Relaxed surfaces of In3GaAs4 (P-43m)

Miller indices refer to the conventional cell with roughly a = 6.0 Å. A slab's termination, or an adsorbate's site, needn't be the most stable one. Unless it was free, the lattice is the bulk crystal's, which may come from another functional.

A (110) slab (12 As, 3 Ga and 9 In atoms), relaxed in r2SCAN+rVV10 with the first 8 atoms held:
24
Lattice="5.9732 0 0 0 8.4473 0 0 0 24.9878" pbc="T T F"
As 1.431 4.224 11.394
In 2.987 2.112 11.482
In 2.987 6.335 11.482
As 1.431 0 11.571
Ga 0 0 13.594
As 4.543 2.023 13.594
In 0 4.224 13.594
As 4.543 6.424 13.594
As 1.355 0 6.959
As 1.136 4.224 7.118
In 2.586 2.151 7.712
In 2.586 6.296 7.712
In 0.069 0 9.282
Ga 0.038 4.224 9.324
As 4.58 2.2 9.375
As 4.58 6.247 9.375
As 1.472 0 15.589
In 3.044 2.104 15.794
As 1.481 4.224 15.767
In 3.044 6.343 15.794
Ga 5.574 4.224 17.309
In 5.571 0 17.394
As 4.389 2.237 18.085
As 4.389 6.211 18.085

A (100) slab (12 As, 3 Ga and 9 In atoms), relaxed in r2SCAN+rVV10:
24
Lattice="5.9732 0 0 0 5.9732 0 0 0 32.2595" pbc="T T F"
In 2.987 0 8.361
As 4.839 1.642 8.604
As 1.134 4.332 8.604
In 2.987 2.987 10.093
Ga 0 0 10.168
As 1.456 1.43 11.59
As 4.518 4.543 11.59
In 0 2.987 13.123
In 2.987 0 13.165
As 4.554 1.436 14.699
As 1.419 4.537 14.699
Ga 0 0 16.13
In 2.987 2.987 16.13
As 1.436 1.419 17.56
As 4.537 4.554 17.56
In 2.987 0 19.137
In 0 2.987 19.095
As 4.543 1.456 20.67
As 1.43 4.518 20.67
Ga 0 0 22.092
In 2.987 2.987 22.166
As 1.642 1.134 23.655
As 4.332 4.839 23.655
In 0 2.987 23.898

A (331) slab (32 As, 8 Ga and 24 In atoms), relaxed in r2SCAN+rVV10 with the first 27 atoms held:
64
Lattice="8.4473 0 0 4.2237 18.4105 0 0 0 24.3757" pbc="T T F"
As 2.201 3.452 10.026
As 6.247 3.452 10.026
As 4.224 12.515 10.083
Ga 4.224 4.845 10.354
In 8.447 4.845 10.354
In 6.335 14.05 10.354
In 10.559 14.05 10.354
As 8.447 18.37 11.281
As 2.201 9.266 11.396
As 6.247 9.266 11.396
As 4.224 18.329 11.454
In 2.112 1.453 11.724
In 6.335 1.453 11.724
Ga 4.224 10.659 11.724
In 8.447 10.659 11.724
As 4.224 5.773 12.651
As 8.447 5.732 12.824
As 6.247 15.08 12.766
As 10.648 15.08 12.766
In 2.112 7.267 13.095
In 6.335 7.267 13.095
Ga 4.224 16.473 13.095
In 8.447 16.473 13.095
As 4.224 11.587 14.022
As 2.023 2.483 14.137
As 6.424 2.483 14.137
As 8.447 11.546 14.194
As 8.447 0.749 7.058
As 6.473 9.996 7.109
As 10.421 9.996 7.109
As 4.224 0.506 7.15
In 2.152 1.743 8.024
In 6.295 1.743 8.024
In 4.224 10.951 7.97
Ga 8.447 10.959 8.111
As 4.224 6.466 8.548
As 8.447 6.582 8.461
As 6.439 15.833 8.48
As 10.456 15.833 8.48
In 2.127 8.014 8.929
In 6.32 8.014 8.929
In 4.224 17.197 8.9
Ga 8.447 17.174 8.948
As 8.447 12.551 9.996
In 4.224 3.929 14.534
Ga 8.447 3.904 14.518
In 6.324 13.119 14.545
In 10.57 13.119 14.545
Ga 8.447 9.501 15.383
In 2.093 0.327 15.484
In 6.354 0.327 15.484
In 4.224 9.55 15.534
As 4.224 17.243 15.528
As 2.01 8.211 15.719
As 6.438 8.211 15.719
As 8.447 17.297 15.765
In 2.062 5.825 16.786
In 6.385 5.825 16.786
Ga 8.447 15.061 16.763
In 4.224 14.995 16.86
As 8.447 4.297 16.981
As 4.224 4.49 17.172
As 6.473 13.728 17.174
As 10.422 13.728 17.174

A (210) slab (16 As, 4 Ga and 12 In atoms), relaxed in r2SCAN+rVV10 with the first 12 atoms held:
32
Lattice="5.9732 0 0 0 13.3564 0 0 0 24.9129" pbc="T T F"
As 1.431 10.045 11.009
As 4.543 3.423 11.121
Ga 0 5.343 11.761
In 2.987 12.021 11.761
As 4.543 7.262 12.4
As 1.431 0.64 12.513
In 2.987 2.671 13.096
In 0 9.349 13.096
As 1.431 4.703 13.68
As 4.543 11.437 13.792
Ga 0 0 14.432
In 2.987 6.678 14.432
As 2.089 10.521 7.334
As 1.451 1.919 8.086
In 4.725 6.244 8.236
As 4.087 9.111 8.206
In 2.704 12.949 8.228
Ga 0.089 10.538 9.009
In 2.745 3.917 9.225
As 1.215 6.053 9.716
As 4.76 12.569 9.753
In 0.111 1.405 10.329
In 2.944 8.027 10.414
As 1.653 8.781 15.095
As 4.394 1.875 15.245
In 5.583 4.258 15.541
In 3.056 10.919 15.893
Ga 5.688 8.454 16.467
As 0.928 12.378 16.585
In 1.801 1.835 16.659
As 4.418 6.331 16.702
As 5.216 10.659 17.52

A (310) slab (48 As, 12 Ga and 36 In atoms), relaxed in r2SCAN+rVV10:
96
Lattice="11.9463 0 0 0 18.8888 0 0 0 25.8319" pbc="T T F"
As 2.466 6.781 7.143
As 2.091 17.373 7.343
As 3.866 15.714 7.844
In 11.236 3.359 7.855
As 10.298 15.34 7.921
As 10.433 5.816 7.964
As 4.44 5.656 8.066
In 2.038 9.203 8.436
Ga 0.089 13.878 8.388
In 2.672 0.56 8.747
In 9.25 1.557 8.734
As 7.24 12.516 8.749
Ga 0.674 6.398 8.753
As 1.644 12.196 8.82
As 7.087 2.887 9.084
In 8.954 10.749 9.109
In 0.116 16.967 9.156
As 1.454 2.773 9.309
Ga 5.512 7.276 9.498
In 5.469 16.864 9.503
As 10.805 9.214 9.774
As 4.473 9.441 9.769
In 8.923 4.696 9.932
In 8.934 14.23 9.94
In 2.885 14.345 9.942
In 3.239 4.602 10.17
As 10.623 18.881 10.288
As 4.616 0.229 10.417
In 5.945 11.418 10.832
As 7.448 6.661 10.876
In 0.089 11.359 10.861
As 1.581 6.49 11.018
As 7.377 16.042 11.071
Ga 0.056 1.875 11.197
Ga 6.201 2.007 11.18
As 1.398 16.066 11.276
In 9.082 8.555 11.75
In 3.115 8.511 11.849
As 4.485 13.387 11.831
As 10.474 3.684 11.919
As 10.545 13.333 11.865
As 4.655 3.664 12.14
In 8.972 17.9 12.097
In 2.968 17.972 12.193
As 7.392 10.322 12.766
As 1.521 10.358 12.835
In 0.056 5.572 12.902
In 6.029 5.761 12.93
Ga 5.921 15.111 12.859
As 7.494 0.975 12.997
Ga 11.895 15.111 12.973
As 1.418 1.011 13.066
In 8.941 12.25 13.639
As 10.628 7.669 13.692
In 2.998 12.322 13.735
As 4.501 7.649 13.913
In 9.088 2.822 13.983
As 10.458 16.835 14.001
As 4.572 16.889 13.967
In 3.109 2.778 14.082
Ga 6.029 9.459 14.635
As 7.371 14.156 14.556
Ga 0.228 9.326 14.652
As 7.554 4.843 14.814
As 1.404 14.18 14.761
As 1.475 4.673 14.956
In 11.918 18.804 15
In 6.062 18.863 14.971
As 10.589 11.104 15.415
As 4.65 11.341 15.544
In 9.212 6.731 15.662
In 2.95 6.638 15.9
In 8.858 15.877 15.889
In 2.961 15.992 15.892
As 10.446 1.892 16.062
As 4.832 2.119 16.058
Ga 11.485 4.057 16.334
In 11.442 13.358 16.329
As 7.427 8.56 16.523
In 2.981 0.585 16.723
As 1.114 8.447 16.748
In 6.089 13.255 16.676
As 7.617 18.027 17.012
Ga 6.647 4.935 17.079
In 3.277 9.776 17.098
In 8.645 10.773 17.085
As 1.267 17.706 17.083
In 8.011 2.13 17.396
Ga 6.062 16.344 17.444
As 10.413 5.677 17.765
As 4.46 5.517 17.868
As 4.324 14.882 17.911
In 5.263 7.974 17.977
As 9.839 14.508 17.988
As 8.064 12.849 18.489
As 8.439 4.552 18.689
